Relaxed crystal structures

Ca3Ti2VN6 (P-1), relaxed in r2SCAN:
{"group": "P-1", "cell": {"a": 5.331, "b": 7.44, "c": 8.158, "alpha": 89.69, "beta": 75.99, "gamma": 89.67}, "sites": [["Ca", "2i", 0.0816, 0.1535, 0.3355], ["Ca", "2i", 0.2529, 0.8417, 0.0002], ["Ca", "2i", 0.4169, 0.153, 0.6632], ["Ti", "2i", 0.086, 0.5898, 0.3304], ["Ti", "2i", 0.4159, 0.59, 0.6702], ["V", "2i", 0.2453, 0.4036, 0.999], ["N", "2i", 0.0817, 0.5288, 0.8359], ["N", "2i", 0.0882, 0.8371, 0.3302], ["N", "2i", 0.2503, 0.467, 0.5001], ["N", "2i", 0.2505, 0.1683, 0.9985], ["N", "2i", 0.4132, 0.8372, 0.6698], ["N", "2i", 0.4181, 0.5269, 0.1598]]}

NaSr3Ti2V2N8 (P4mm), relaxed in r2SCAN:
{"group": "P4mm", "cell": {"a": 5.401, "c": 7.606}, "sites": [["Ti", "1a", 0, 0, 0.414], ["Ti", "1b", 0.5, 0.5, 0.4053], ["N", "1a", 0, 0, 0.1755], ["N", "1b", 0.5, 0.5, 0.1632], ["Na", "1a", 0, 0, 0.8306], ["Sr", "1b", 0.5, 0.5, 0.817], ["V", "2c", 0.5, 0, 0.5814], ["N", "2c", 0.5, 0, 0.8034], ["Sr", "2c", 0.5, 0, 0.1446], ["N", "4d", 0.2524, 0.2524, 0.501]]}

Sr8Ti7VN16 (P4mm), relaxed in r2SCAN:
{"group": "P4mm", "cell": {"a": 5.48, "c": 15.345}, "sites": [["V", "1a", 0, 0, 0.2953], ["N", "1a", 0, 0, 0.4083], ["Sr", "1a", 0, 0, 0.083], ["Ti", "1b", 0.5, 0.5, 0.2941], ["N", "1b", 0.5, 0.5, 0.4131], ["Sr", "1b", 0.5, 0.5, 0.0816], ["Ti", "2c", 0.5, 0, 0.2091], ["N", "2c", 0.5, 0, 0.0898], ["Sr", "2c", 0.5, 0, 0.4167], ["N", "4d", 0.2482, 0.2482, 0.2531], ["Ti", "1a", 0, 0, 0.7934], ["N", "1a", 0, 0, 0.9122], ["Sr", "1a", 0, 0, 0.5819], ["Ti", "1b", 0.5, 0.5, 0.7931], ["N", "1b", 0.5, 0.5, 0.9119], ["Sr", "1b", 0.5, 0.5, 0.5807], ["Ti", "2c", 0.5, 0, 0.7062], ["N", "2c", 0.5, 0, 0.5869], ["Sr", "2c", 0.5, 0, 0.9202], ["N", "4d", 0.2499, 0.2499, 0.7493]]}

KSr9Ti6V4N20 (P1), relaxed in r2SCAN:
{"group": "P1", "cell": {"a": 7.651, "b": 8.631, "c": 8.633, "alpha": 89.99, "beta": 89.98, "gamma": 89.91}, "sites": [["K", "1a", 0, 0, 0], ["Sr", "1a", 0.3217, 0.4991, 0.4979], ["Sr", "1a", 0.3242, 0.7013, 0.9001], ["Sr", "1a", 0.3252, 0.9011, 0.2988], ["Sr", "1a", 0.3264, 0.0992, 0.702], ["Sr", "1a", 0.3264, 0.2961, 0.0963], ["Sr", "1a", 0.9924, 0.3962, 0.7962], ["Sr", "1a", 0.9937, 0.2013, 0.3945], ["Sr", "1a", 0.9936, 0.7982, 0.6039], ["Sr", "1a", 0.9951, 0.6036, 0.2007], ["Ti", "1a", 0.5761, 0.1979, 0.3983], ["Ti", "1a", 0.5757, 0.3989, 0.7989], ["Ti", "1a", 0.5774, 0.8006, 0.6], ["Ti", "1a", 0.5778, 0.5994, 0.1973], ["Ti", "1a", 0.5959, 0.0003, 0.0001], ["Ti", "1a", 0.7455, 0.4999, 0.4985], ["V", "1a", 0.7524, 0.7004, 0.902], ["V", "1a", 0.7544, 0.0976, 0.697], ["V", "1a", 0.7543, 0.3023, 0.0986], ["V", "1a", 0.7538, 0.899, 0.2998], ["N", "1a", 0.3349, 0.3982, 0.7996], ["N", "1a", 0.3355, 0.1975, 0.3947], ["N", "1a", 0.337, 0.8011, 0.6045], ["N", "1a", 0.3377, 0.6042, 0.1957], ["N", "1a", 0.3601, 0.9961, 0.001], ["N", "1a", 0.6592, 0.7019, 0.3987], ["N", "1a", 0.6591, 0.999, 0.4998], ["N", "1a", 0.6602, 0.4002, 0.2958], ["N", "1a", 0.6613, 0.2985, 0.598], ["N", "1a", 0.663, 0.5026, 0.9961], ["N", "1a", 0.6656, 0.2024, 0.8967], ["N", "1a", 0.6682, 0.6006, 0.7021], ["N", "1a", 0.6778, 0.1005, 0.2026], ["N", "1a", 0.6824, 0.8946, 0.7985], ["N", "1a", 0.6898, 0.7954, 0.1], ["N", "1a", 0.9744, 0.6871, 0.8965], ["N", "1a", 0.9766, 0.8961, 0.3143], ["N", "1a", 0.978, 0.1036, 0.6861], ["N", "1a", 0.9779, 0.3134, 0.1009], ["N", "1a", 0.9843, 0.4999, 0.4973]]}

KSr7Ti5V3N16 (P4mm), relaxed in r2SCAN:
{"group": "P4mm", "cell": {"a": 5.458, "c": 15.296}, "sites": [["Ti", "1a", 0, 0, 0.211], ["N", "1a", 0, 0, 0.0913], ["Ti", "1b", 0.5, 0.5, 0.2079], ["N", "1b", 0.5, 0.5, 0.0886], ["K", "1a", 0, 0, 0.4144], ["Sr", "1b", 0.5, 0.5, 0.4112], ["V", "2c", 0.5, 0, 0.2928], ["N", "2c", 0.5, 0, 0.4029], ["Sr", "2c", 0.5, 0, 0.0795], ["N", "4d", 0.2516, 0.2516, 0.2539], ["V", "1a", 0, 0, 0.7046], ["N", "1a", 0, 0, 0.5929], ["Ti", "1b", 0.5, 0.5, 0.7035], ["N", "1b", 0.5, 0.5, 0.5821], ["Sr", "1a", 0, 0, 0.9177], ["Sr", "1b", 0.5, 0.5, 0.9173], ["Ti", "2c", 0.5, 0, 0.7901], ["N", "2c", 0.5, 0, 0.9102], ["Sr", "2c", 0.5, 0, 0.5796], ["N", "4d", 0.2494, 0.2494, 0.7461]]}

KSr5Ti4V2N12 (P4mm), relaxed in r2SCAN:
{"group": "P4mm", "cell": {"a": 3.861, "c": 23}, "sites": [["N", "2c", 0.5, 0, 0.167], ["Ti", "1a", 0, 0, 0.1384], ["N", "1a", 0, 0, 0.0588], ["Sr", "1b", 0.5, 0.5, 0.0535], ["V", "1b", 0.5, 0.5, 0.1943], ["N", "1b", 0.5, 0.5, 0.2662], ["K", "1a", 0, 0, 0.2731], ["N", "1a", 0, 0, 0.3934], ["V", "1a", 0, 0, 0.4675], ["N", "2c", 0.5, 0, 0.4938], ["Sr", "1b", 0.5, 0.5, 0.3827], ["Ti", "1b", 0.5, 0.5, 0.5236], ["N", "1b", 0.5, 0.5, 0.603], ["Sr", "1a", 0, 0, 0.61], ["N", "1a", 0, 0, 0.7223], ["Ti", "1a", 0, 0, 0.802], ["N", "2c", 0.5, 0, 0.8308], ["Sr", "1b", 0.5, 0.5, 0.7181], ["Ti", "1b", 0.5, 0.5, 0.8603], ["N", "1b", 0.5, 0.5, 0.9396], ["Sr", "1a", 0, 0, 0.9454]]}

KSr5Ti4V2N12 (P4mm), relaxed in PBEsol:
{"group": "P4mm", "cell": {"a": 3.833, "c": 22.917}, "sites": [["N", "2c", 0.5, 0, 0.167], ["Ti", "1a", 0, 0, 0.1402], ["N", "1a", 0, 0, 0.0591], ["Sr", "1b", 0.5, 0.5, 0.0591], ["V", "1b", 0.5, 0.5, 0.1946], ["N", "1b", 0.5, 0.5, 0.2665], ["K", "1a", 0, 0, 0.2779], ["N", "1a", 0, 0, 0.3982], ["Ti", "1a", 0, 0, 0.477], ["N", "2c", 0.5, 0, 0.5075], ["Sr", "1b", 0.5, 0.5, 0.3856], ["Ti", "1b", 0.5, 0.5, 0.5345], ["N", "1b", 0.5, 0.5, 0.6152], ["Sr", "1a", 0, 0, 0.6162], ["N", "1a", 0, 0, 0.7344], ["Ti", "1a", 0, 0, 0.8134], ["N", "2c", 0.5, 0, 0.8449], ["Sr", "1b", 0.5, 0.5, 0.7242], ["V", "1b", 0.5, 0.5, 0.8682], ["N", "1b", 0.5, 0.5, 0.9433], ["Sr", "1a", 0, 0, 0.9485]]}

KBaSr4Ti4V2N12 (P4mm), relaxed in r2SCAN:
{"group": "P4mm", "cell": {"a": 3.877, "c": 23.23}, "sites": [["N", "2c", 0.5, 0, 0.167], ["Ti", "1a", 0, 0, 0.1389], ["N", "1a", 0, 0, 0.0602], ["Sr", "1b", 0.5, 0.5, 0.055], ["V", "1b", 0.5, 0.5, 0.1937], ["N", "1b", 0.5, 0.5, 0.2649], ["K", "1a", 0, 0, 0.2737], ["N", "1a", 0, 0, 0.4037], ["V", "1a", 0, 0, 0.4771], ["N", "2c", 0.5, 0, 0.503], ["Ba", "1b", 0.5, 0.5, 0.3868], ["Ti", "1b", 0.5, 0.5, 0.5318], ["N", "1b", 0.5, 0.5, 0.6104], ["Sr", "1a", 0, 0, 0.6171], ["N", "1a", 0, 0, 0.728], ["Ti", "1a", 0, 0, 0.8068], ["N", "2c", 0.5, 0, 0.8352], ["Sr", "1b", 0.5, 0.5, 0.7239], ["Ti", "1b", 0.5, 0.5, 0.8642], ["N", "1b", 0.5, 0.5, 0.9427], ["Sr", "1a", 0, 0, 0.9481]]}

KSr5Ti4NbVN12 (P4mm), relaxed in r2SCAN:
{"group": "P4mm", "cell": {"a": 3.895, "c": 23.175}, "sites": [["N", "2c", 0.5, 0, 0.167], ["Ti", "1a", 0, 0, 0.1389], ["N", "1a", 0, 0, 0.0606], ["Sr", "1b", 0.5, 0.5, 0.0544], ["Nb", "1b", 0.5, 0.5, 0.2002], ["N", "1b", 0.5, 0.5, 0.2782], ["K", "1a", 0, 0, 0.2871], ["N", "1a", 0, 0, 0.4044], ["V", "1a", 0, 0, 0.4778], ["N", "2c", 0.5, 0, 0.504], ["Sr", "1b", 0.5, 0.5, 0.3934], ["Ti", "1b", 0.5, 0.5, 0.5327], ["N", "1b", 0.5, 0.5, 0.6116], ["Sr", "1a", 0, 0, 0.6172], ["N", "1a", 0, 0, 0.7289], ["Ti", "1a", 0, 0, 0.8076], ["N", "2c", 0.5, 0, 0.8363], ["Sr", "1b", 0.5, 0.5, 0.7242], ["Ti", "1b", 0.5, 0.5, 0.8645], ["N", "1b", 0.5, 0.5, 0.9436], ["Sr", "1a", 0, 0, 0.947]]}

KSr5Ti4TaVN12 (P4mm), relaxed in r2SCAN:
{"group": "P4mm", "cell": {"a": 3.893, "c": 23.191}, "sites": [["N", "2c", 0.5, 0, 0.167], ["Ti", "1a", 0, 0, 0.1382], ["N", "1a", 0, 0, 0.0601], ["Sr", "1b", 0.5, 0.5, 0.0527], ["Ta", "1b", 0.5, 0.5, 0.1991], ["N", "1b", 0.5, 0.5, 0.2777], ["K", "1a", 0, 0, 0.287], ["N", "1a", 0, 0, 0.4039], ["V", "1a", 0, 0, 0.4772], ["N", "2c", 0.5, 0, 0.5035], ["Sr", "1b", 0.5, 0.5, 0.392], ["Ti", "1b", 0.5, 0.5, 0.532], ["N", "1b", 0.5, 0.5, 0.6109], ["Sr", "1a", 0, 0, 0.6162], ["N", "1a", 0, 0, 0.7282], ["Ti", "1a", 0, 0, 0.8068], ["N", "2c", 0.5, 0, 0.8357], ["Sr", "1b", 0.5, 0.5, 0.7231], ["Ti", "1b", 0.5, 0.5, 0.8636], ["N", "1b", 0.5, 0.5, 0.9428], ["Sr", "1a", 0, 0, 0.9455]]}
